Relaxed structures: R-3m HgIn(01-12) on Fd-3m Si(111)

4 cells of HgIn(01-12) on 6 of Si(111), with [2-1-10] along [10-1]; the film is strained by +4.6% and +3.6% in the plane and −4.2% along its normal. The learned potential PET-MAD placed the film on the substrate, for up to three pairs of terminations. DFT then relaxed up to 6 Å on each side of the interface, with the rest of the substrate held and the rest of the film rigid, and the same atoms of each slab alone.

The interface (6 H, 20 Hg, 20 In and 96 Si atoms), relaxed in r2SCAN+rVV10:
142
Lattice="3.8403 0 0 0 19.9548 0 0 0 51.2" pbc="T T F"
H 0.012 0.006 6.799
H 1.932 3.332 6.799
H 0.012 6.657 6.799
H 1.932 9.983 6.799
H 0.012 13.309 6.799
H 1.932 16.635 6.799
Si 0.009 0.004 8.293
Si 1.929 3.33 8.293
Si 0.009 6.655 8.293
Si 1.929 9.981 8.293
Si 0.009 13.307 8.293
Si 1.929 16.633 8.293
Si 1.928 1.111 9.049
Si 0.008 4.437 9.049
Si 1.928 7.763 9.049
Si 0.008 11.088 9.049
Si 1.928 14.414 9.049
Si 0.008 17.74 9.049
Si 1.929 1.112 11.398
Si 0.009 4.438 11.398
Si 1.929 7.764 11.398
Si 0.009 11.09 11.398
Si 1.929 14.415 11.398
Si 0.009 17.741 11.398
Si 0.01 2.22 12.177
Si 1.93 5.546 12.177
Si 0.01 8.872 12.177
Si 1.93 12.198 12.177
Si 0.01 15.523 12.177
Si 1.93 18.849 12.177
Si 0 2.217 14.524
Si 1.92 5.543 14.524
Si 0 8.869 14.524
Si 1.92 12.195 14.524
Si 0 15.52 14.524
Si 1.92 18.846 14.524
Si 0 0 15.308
Si 1.92 3.326 15.308
Si 0 6.652 15.308
Si 1.92 9.977 15.308
Si 0 13.303 15.308
Si 1.92 16.629 15.308
Si 0 0 17.66
Si 1.92 3.326 17.66
Si 0 6.652 17.66
Si 1.92 9.977 17.66
Si 0 13.303 17.66
Si 1.92 16.629 17.66
Si 1.92 1.109 18.444
Si 0 4.434 18.444
Si 1.92 7.76 18.444
Si 0 11.086 18.444
Si 1.92 14.412 18.444
Si 0 17.738 18.444
Si 1.92 1.109 20.795
Si 0 4.434 20.795
Si 1.92 7.76 20.795
Si 0 11.086 20.795
Si 1.92 14.412 20.795
Si 0 17.738 20.795
Si 0 2.217 21.579
Si 1.92 5.543 21.579
Si 0 8.869 21.579
Si 1.92 12.195 21.579
Si 0 15.52 21.579
Si 1.92 18.846 21.579
Si 0 2.217 23.931
Si 1.92 5.543 23.931
Si 0 8.869 23.931
Si 1.92 12.195 23.931
Si 0 15.52 23.931
Si 1.92 18.846 23.931
Si 0 0 24.715
Si 1.92 3.326 24.715
Si 0 6.652 24.715
Si 1.92 9.977 24.715
Si 0 13.303 24.715
Si 1.92 16.629 24.715
Si 3.832 0.003 27.055
Si 1.919 3.341 27.088
Si 0 6.634 27.073
Si 1.922 9.98 27.054
Si 3.835 13.318 27.087
Si 1.913 16.612 27.073
Si 1.911 1.111 27.824
Si 1.921 7.763 27.817
Si 0.003 11.089 27.823
Si 3.833 17.741 27.817
Si 0 4.432 27.924
Si 1.914 14.411 27.922
Si 1.903 1.103 30.168
Si 1.915 7.755 30.163
Si 0.007 11.08 30.166
Si 3.833 17.731 30.163
Si 0.005 4.435 30.32
Si 1.903 14.412 30.318
Si 3.834 8.861 30.931
Si 1.913 18.838 30.931
Si 3.822 2.175 30.993
Si 1.928 5.581 31.046
Si 1.929 12.152 30.99
Si 3.82 15.557 31.044
In 3.726 1.351 33.52
In 1.769 6.503 33.549
Hg 0.045 8.936 33.483
In 2.014 11.327 33.517
In 0.121 16.485 33.547
Hg 1.859 18.914 33.482
Hg 1.779 3.604 34.072
Hg 0.123 13.58 34.055
In 0.51 9.918 36.149
In 1.656 15.089 36.149
In 1.391 19.889 36.147
In 0.231 5.122 36.155
Hg 2.415 7.551 36.187
Hg 3.322 17.515 36.188
Hg 3.303 2.232 36.355
Hg 2.449 12.212 36.353
Hg 0.969 0.955 38.92
In 2.889 3.449 38.92
Hg 0.969 5.943 38.92
In 2.889 8.438 38.92
Hg 0.969 10.932 38.92
In 2.889 13.427 38.92
Hg 0.969 15.921 38.92
In 2.889 18.415 38.92
In 0.9 2.394 41.493
In 0.9 7.383 41.493
In 0.9 12.371 41.493
In 0.9 17.36 41.493
Hg 2.822 4.85 41.599
Hg 2.822 9.839 41.599
Hg 2.822 14.828 41.599
Hg 2.822 19.816 41.599
In 2.789 1.863 44.055
In 2.789 6.852 44.055
In 2.789 11.841 44.055
In 2.789 16.829 44.055
Hg 0.87 4.38 44.421
Hg 0.87 9.369 44.421
Hg 0.87 14.358 44.421
Hg 0.87 19.346 44.421

The strained slab of R-3m HgIn(01-12) alone (20 Hg and 20 In atoms), relaxed in r2SCAN+rVV10:
40
Lattice="3.8403 0 0 0 19.9548 0 0 0 25.6" pbc="T T F"
Hg 0.553 2.632 7.373
Hg 0.552 7.621 7.375
Hg 0.553 12.611 7.373
Hg 0.553 17.599 7.373
In 2.49 0.19 7.618
In 2.488 5.178 7.618
In 2.49 10.168 7.617
In 2.489 15.157 7.618
Hg 2.54 2.039 10.17
In 0.629 4.527 10.202
Hg 2.539 7.028 10.171
In 0.63 9.516 10.201
Hg 2.541 12.017 10.17
In 0.631 14.504 10.201
Hg 2.541 17.005 10.171
In 0.631 19.493 10.201
Hg 0.942 0.994 12.811
In 2.862 3.488 12.811
Hg 0.942 5.982 12.811
In 2.862 8.477 12.811
Hg 0.942 10.971 12.811
In 2.862 13.466 12.811
Hg 0.942 15.96 12.811
In 2.862 18.454 12.811
In 0.873 2.433 15.384
In 0.873 7.422 15.384
In 0.873 12.411 15.384
In 0.873 17.399 15.384
Hg 2.795 4.889 15.489
Hg 2.795 9.878 15.489
Hg 2.795 14.867 15.489
Hg 2.795 19.855 15.489
In 2.762 1.902 17.946
In 2.762 6.891 17.946
In 2.762 11.88 17.946
In 2.762 16.868 17.946
Hg 0.843 4.42 18.312
Hg 0.843 9.408 18.312
Hg 0.843 14.397 18.312
Hg 0.843 19.386 18.312
